Relaxed structures from a DFT study of the etch step (*Si)2SiF2 + HCl(g) → (*Si)SiClF2 + *SiH (HCl breaking the Si-Si back bond; once the site has reacted with 1 HF) on Si(111), with one H on each top Si atom

They can include metastable forms and reference structures, such as a clean host or a free molecule. Learned potentials proposed many of the starting structures, and made any amorphous part.

A slab (ClF2H19Si54), relaxed in r2SCAN+rVV10 with the first 27 atoms held:
76
Lattice="11.531 0 0 -5.7655 9.9861 0 0 0 25" pbc="T T F"
H 1.922 1.11 6
H 5.765 1.11 6
H 9.609 1.11 6
H 0 4.438 6
H 3.844 4.438 6
H 7.687 4.438 6
H -1.922 7.767 6
H 1.922 7.767 6
H 5.766 7.767 6
Si 1.922 1.11 7.496
Si 5.765 1.11 7.496
Si 9.609 1.11 7.496
Si 0 4.438 7.496
Si 3.844 4.438 7.496
Si 7.687 4.438 7.496
Si -1.922 7.767 7.496
Si 1.922 7.767 7.496
Si 5.766 7.767 7.496
Si 0 0 8.28
Si 3.844 0 8.28
Si 7.687 0 8.28
Si -1.922 3.329 8.28
Si 1.922 3.329 8.28
Si 5.766 3.329 8.28
Si -3.844 6.657 8.28
Si 0 6.657 8.28
Si 3.844 6.657 8.28
Si 3.848 0.03 10.646
Si 1.915 3.323 10.646
Si 5.764 3.332 10.631
Si 9.602 3.319 10.628
Si 0.026 6.645 10.646
Si -3.789 6.689 10.585
Si 3.846 6.654 10.63
Si 1.911 9.979 10.63
Si 5.754 9.984 10.629
Si 5.829 5.584 11.295
Si -0.011 2.212 11.429
Si 7.678 2.211 11.416
Si -1.914 5.541 11.397
Si -3.844 8.887 11.397
Si -0.01 8.869 11.424
Si 3.832 8.87 11.418
Si 3.838 2.252 11.485
Si 1.948 5.524 11.479
Si 5.843 5.587 13.602
H 4.547 4.835 13.711
Si -1.999 5.53 13.737
Si -3.899 8.816 13.736
Si -0.037 2.198 13.782
Si 7.645 2.186 13.767
Si -0.043 8.852 13.775
Si 3.796 8.854 13.769
Si 3.787 2.147 13.867
Si 1.836 5.53 13.858
Si 1.847 1.009 14.54
Si 9.571 1.086 14.536
Si -0.119 4.425 14.54
Si 7.63 4.404 14.512
Si -1.972 7.737 14.524
Si 5.708 7.726 14.512
Si 5.745 1.069 14.575
Si 1.877 7.762 14.568
Si 3.3 4.124 15.06
H 1.813 0.93 16.028
H 9.571 1.087 16.03
H -0.194 4.443 16.029
H 7.595 4.469 16.002
F 4.413 4.763 16.03
H -1.983 7.732 16.018
H 5.749 7.665 16.002
H 5.802 1.051 16.065
H 1.886 7.808 16.061
F 2.326 3.571 16.251
H 3.079 2.504 17.709
Cl 3.748 1.681 18.438

A slab (ClF2H19Si54), relaxed in r2SCAN+rVV10 with the first 27 atoms held:
76
Lattice="11.531 0 0 -5.7655 9.9861 0 0 0 25" pbc="T T F"
H 1.922 1.11 6
H 5.765 1.11 6
H 9.609 1.11 6
H 0 4.438 6
H 3.844 4.438 6
H 7.687 4.438 6
H -1.922 7.767 6
H 1.922 7.767 6
H 5.766 7.767 6
Si 1.922 1.11 7.496
Si 5.765 1.11 7.496
Si 9.609 1.11 7.496
Si 0 4.438 7.496
Si 3.844 4.438 7.496
Si 7.687 4.438 7.496
Si -1.922 7.767 7.496
Si 1.922 7.767 7.496
Si 5.766 7.767 7.496
Si 0 0 8.28
Si 3.844 0 8.28
Si 7.687 0 8.28
Si -1.922 3.329 8.28
Si 1.922 3.329 8.28
Si 5.766 3.329 8.28
Si -3.844 6.657 8.28
Si 0 6.657 8.28
Si 3.844 6.657 8.28
Si 3.848 0.03 10.646
Si 11.52 -0.001 10.629
Si 1.914 3.324 10.645
Si 5.765 3.333 10.63
Si 9.603 3.319 10.629
Si 0.026 6.646 10.646
Si -3.79 6.69 10.585
Si 3.845 6.654 10.63
Si 1.91 9.979 10.629
Si 5.828 5.584 11.296
Si -0.011 2.212 11.433
Si 7.677 2.211 11.416
Si -1.914 5.541 11.397
Si -3.844 8.888 11.397
Si -0.01 8.87 11.426
Si 3.832 8.871 11.415
Si 3.838 2.254 11.481
Si 1.947 5.525 11.48
Si 5.841 5.59 13.603
H 4.546 4.84 13.722
Si -1.998 5.529 13.737
Si -3.898 8.817 13.736
Si -0.035 2.198 13.787
Si 7.647 2.187 13.767
Si -0.042 8.85 13.779
Si 3.797 8.855 13.765
Si 3.786 2.149 13.86
Si 1.835 5.531 13.859
Si 1.851 1.009 14.544
Si 9.571 1.085 14.536
Si -0.12 4.426 14.544
Si 7.63 4.406 14.51
Si -1.974 7.736 14.524
Si 5.709 7.73 14.51
Si 5.742 1.072 14.57
Si 1.88 7.762 14.57
Si 3.274 4.108 15.068
H 1.834 0.933 16.033
H 9.568 1.083 16.031
H -0.194 4.449 16.033
H 7.598 4.466 16
F 4.402 4.76 16.035
H -1.985 7.729 16.018
H 5.745 7.674 16
H 5.789 1.062 16.063
H 1.896 7.81 16.063
F 2.318 3.556 16.248
H 5.42 5.356 17.637
Cl 6.207 5.847 18.525

A slab (ClF2H19Si54), relaxed in r2SCAN+rVV10 with the first 27 atoms held:
76
Lattice="11.531 0 0 -5.7655 9.9861 0 0 0 25" pbc="T T F"
H 1.922 1.11 6
H 5.765 1.11 6
H 9.609 1.11 6
H 0 4.438 6
H 3.844 4.438 6
H 7.687 4.438 6
H -1.922 7.767 6
H 1.922 7.767 6
H 5.766 7.767 6
Si 1.922 1.11 7.496
Si 5.765 1.11 7.496
Si 9.609 1.11 7.496
Si 0 4.438 7.496
Si 3.844 4.438 7.496
Si 7.687 4.438 7.496
Si -1.922 7.767 7.496
Si 1.922 7.767 7.496
Si 5.766 7.767 7.496
Si 0 0 8.28
Si 3.844 0 8.28
Si 7.687 0 8.28
Si -1.922 3.329 8.28
Si 1.922 3.329 8.28
Si 5.766 3.329 8.28
Si -3.844 6.657 8.28
Si 0 6.657 8.28
Si 3.844 6.657 8.28
Si 7.679 0.005 10.626
Si 11.521 0.006 10.62
Si 1.925 3.329 10.65
Si 5.76 3.332 10.626
Si 9.6 3.332 10.627
Si -3.818 6.671 10.599
Si 3.846 6.654 10.649
Si -1.922 9.961 10.601
Si 0.057 6.624 10.678
Si -0.01 2.223 11.408
Si 3.842 2.18 11.371
Si 7.676 2.225 11.414
Si -1.915 5.555 11.402
Si 5.802 5.57 11.364
Si -3.853 8.882 11.388
Si -0.004 8.868 11.4
Si 3.835 8.883 11.406
Si 1.991 5.508 11.59
Si 3.765 2.123 13.699
Si -2.021 5.58 13.74
Si 5.804 5.659 13.689
Si -3.89 8.898 13.727
Si -0.079 8.941 13.737
Si 3.8 8.907 13.749
Si -0.047 2.241 13.752
Si 7.638 2.246 13.764
H 4.512 5.03 14.021
H 3.669 3.552 14.055
Si 1.796 5.62 14.052
Si 1.849 1.094 14.519
Si 9.562 1.136 14.519
Si 5.711 1.152 14.531
Si 7.615 4.461 14.529
Si -1.977 7.796 14.514
Si 5.736 7.829 14.517
Si -0.171 4.443 14.558
Si 1.832 7.913 14.555
H 1.865 1.037 16.009
H 5.704 1.125 16.024
H 9.58 1.125 16.014
H -0.315 4.326 16.038
H 7.631 4.483 16.022
H -1.972 7.795 16.008
H 5.786 7.832 16.007
H 1.86 8.105 16.033
Si 2.849 4.993 16.087
F 2.962 3.442 16.41
F 4.293 5.578 16.4
Cl 1.674 5.724 17.599

A slab (ClF2H19Si54), relaxed in r2SCAN+rVV10 with the first 27 atoms held:
76
Lattice="11.531 0 0 -5.7655 9.9861 0 0 0 25" pbc="T T F"
H 1.922 1.11 6
H 5.765 1.11 6
H 9.609 1.11 6
H 0 4.438 6
H 3.844 4.438 6
H 7.687 4.438 6
H -1.922 7.767 6
H 1.922 7.767 6
H 5.766 7.767 6
Si 1.922 1.11 7.496
Si 5.765 1.11 7.496
Si 9.609 1.11 7.496
Si 0 4.438 7.496
Si 3.844 4.438 7.496
Si 7.687 4.438 7.496
Si -1.922 7.767 7.496
Si 1.922 7.767 7.496
Si 5.766 7.767 7.496
Si 0 0 8.28
Si 3.844 0 8.28
Si 7.687 0 8.28
Si -1.922 3.329 8.28
Si 1.922 3.329 8.28
Si 5.766 3.329 8.28
Si -3.844 6.657 8.28
Si 0 6.657 8.28
Si 3.844 6.657 8.28
Si 7.684 0.008 10.628
Si 11.519 0.007 10.622
Si 1.927 3.326 10.644
Si 5.756 3.329 10.629
Si 9.602 3.335 10.626
Si -3.836 6.658 10.612
Si -1.921 9.95 10.591
Si 0.054 6.626 10.672
Si 3.851 6.66 10.651
Si -0.009 2.226 11.408
Si 3.84 2.165 11.35
Si 7.678 2.229 11.415
Si -1.915 5.557 11.402
Si 5.781 5.557 11.413
Si -3.852 8.879 11.375
Si -0.001 8.87 11.391
Si 3.837 8.885 11.423
Si 1.994 5.512 11.566
Si 3.763 2.155 13.671
Si -1.983 5.592 13.741
Si -3.872 8.915 13.706
Si -0.08 8.967 13.724
Si -0.046 2.245 13.752
Si 7.649 2.258 13.765
Si 5.834 5.665 13.757
Si 3.807 8.905 13.773
H 3.621 3.598 13.95
Si 1.814 5.622 14.006
H 4.595 5.017 14.244
Si 1.862 1.111 14.502
Si 9.566 1.14 14.525
Si 5.707 1.183 14.516
Si 7.668 4.47 14.544
Si -1.966 7.813 14.504
Si 1.815 7.915 14.544
Si 5.77 7.859 14.531
Si -0.137 4.449 14.559
H 1.885 1.062 15.993
H 5.7 1.13 16.008
H 9.583 1.141 16.02
H -0.267 4.356 16.041
H 7.698 4.475 16.037
H -1.965 7.82 15.999
H 5.891 7.926 16.012
H 1.8 8.052 16.03
Si 2.904 5.255 16.079
F 3.988 6.365 16.427
Cl 3.724 3.51 16.769
F 1.727 5.554 17.106

A slab (ClF2H19Si54), relaxed in r2SCAN+rVV10 with the first 27 atoms held:
76
Lattice="11.531 0 0 -5.7655 9.9861 0 0 0 25" pbc="T T F"
H 1.922 1.11 6
H 5.765 1.11 6
H 9.609 1.11 6
H 0 4.438 6
H 3.844 4.438 6
H 7.687 4.438 6
H -1.922 7.767 6
H 1.922 7.767 6
H 5.766 7.767 6
Si 1.922 1.11 7.496
Si 5.765 1.11 7.496
Si 9.609 1.11 7.496
Si 0 4.438 7.496
Si 3.844 4.438 7.496
Si 7.687 4.438 7.496
Si -1.922 7.767 7.496
Si 1.922 7.767 7.496
Si 5.766 7.767 7.496
Si 0 0 8.28
Si 3.844 0 8.28
Si 7.687 0 8.28
Si -1.922 3.329 8.28
Si 1.922 3.329 8.28
Si 5.766 3.329 8.28
Si -3.844 6.657 8.28
Si 0 6.657 8.28
Si 3.844 6.657 8.28
Si 3.834 -0.001 10.611
Si 7.675 0.003 10.624
Si 11.516 0.01 10.625
Si 5.758 3.33 10.628
Si 9.603 3.325 10.63
Si -3.795 6.67 10.583
Si 3.853 6.655 10.644
Si 1.92 3.334 10.659
Si 0.06 6.626 10.675
Si 5.826 5.577 11.32
Si -0.008 2.224 11.437
Si 3.834 2.205 11.423
Si 7.674 2.22 11.416
Si -1.903 5.546 11.399
Si -3.858 8.872 11.367
Si -0.017 8.872 11.382
Si 3.83 8.882 11.408
Si 1.997 5.515 11.592
Si 5.795 5.602 13.629
Si -2 5.554 13.737
Si -3.927 8.819 13.694
Si -0.103 8.926 13.71
Si 3.738 2.079 13.771
Si -0.042 2.23 13.794
Si 7.632 2.227 13.767
H 4.513 4.902 13.83
Si 3.781 8.899 13.752
Si 1.834 5.618 14.057
H 3.58 3.465 14.277
Si 1.817 0.991 14.518
Si 5.712 1.122 14.544
Si 9.556 1.125 14.532
Si 7.617 4.446 14.511
Si -1.992 7.772 14.495
Si 5.689 7.757 14.493
Si 1.802 7.915 14.548
Si -0.136 4.451 14.589
H 1.812 0.814 15.995
H 5.731 1.065 16.036
H 9.557 1.106 16.027
H 7.611 4.487 16.003
H 5.746 7.733 15.985
H -1.988 7.789 15.989
H 1.77 8.152 16.016
H -0.293 4.425 16.073
Si 2.967 5.013 16.08
F 4.551 5.01 16.226
Cl 2.37 3.294 17.011
F 2.512 6.146 17.098

A slab (ClF2H19Si54), relaxed in r2SCAN+rVV10 with the first 27 atoms held:
76
Lattice="11.531 0 0 -5.7655 9.9861 0 0 0 25" pbc="T T F"
H 1.922 1.11 6
H 5.766 1.11 6
H 9.609 1.11 6
H 0 4.438 6
H 3.844 4.438 6
H 7.687 4.438 6
H -1.922 7.767 6
H 1.922 7.767 6
H 5.766 7.767 6
Si 1.922 1.11 7.496
Si 5.766 1.11 7.496
Si 9.609 1.11 7.496
Si 0 4.438 7.496
Si 3.844 4.438 7.496
Si 7.687 4.438 7.496
Si -1.922 7.767 7.496
Si 1.922 7.767 7.496
Si 5.766 7.767 7.496
Si 0 0 8.28
Si 3.844 0 8.28
Si 7.687 0 8.28
Si -1.922 3.329 8.28
Si 1.922 3.329 8.28
Si 5.766 3.329 8.28
Si -3.844 6.658 8.28
Si 0 6.658 8.28
Si 3.844 6.658 8.28
Si 5.768 3.336 10.644
Si 9.61 3.315 10.622
Si 3.848 6.649 10.629
Si -3.81 6.678 10.59
Si -0.005 6.663 10.611
Si 1.921 9.977 10.627
Si 5.76 9.979 10.627
Si 3.845 0.064 10.672
Si 1.917 3.332 10.652
Si -0.003 2.209 11.423
Si 7.688 2.207 11.41
Si -1.918 5.538 11.376
Si 1.908 5.555 11.413
Si 5.817 5.571 11.352
Si -3.836 8.88 11.393
Si -0.01 8.877 11.402
Si 3.841 8.863 11.416
Si 3.841 2.3 11.568
Si -1.937 5.503 13.707
Si 5.862 5.505 13.672
Si -3.884 8.758 13.726
Si -0.004 8.802 13.741
Si -0.004 2.171 13.773
Si 7.691 2.166 13.753
Si 1.79 5.547 13.757
Si 3.829 8.821 13.768
H 4.692 4.651 13.95
Si 3.834 2.084 14.009
H 2.971 4.797 14.244
Si 1.847 0.939 14.547
Si 9.607 1.054 14.527
Si -0.078 4.394 14.531
Si 7.72 4.386 14.504
Si -1.936 7.705 14.506
Si 1.904 7.73 14.546
Si 5.73 7.672 14.52
Si 5.828 0.985 14.561
H 1.735 0.859 16.034
H 5.973 0.917 16.043
H 9.599 1.07 16.022
H 7.749 4.429 15.995
H -0.197 4.467 16.013
H -1.94 7.702 16.001
H 1.884 7.748 16.039
H 5.779 7.695 16.011
Si 3.608 3.21 16.084
F 2.104 3.595 16.431
Cl 4.712 4.79 16.774
F 3.932 2.038 17.11
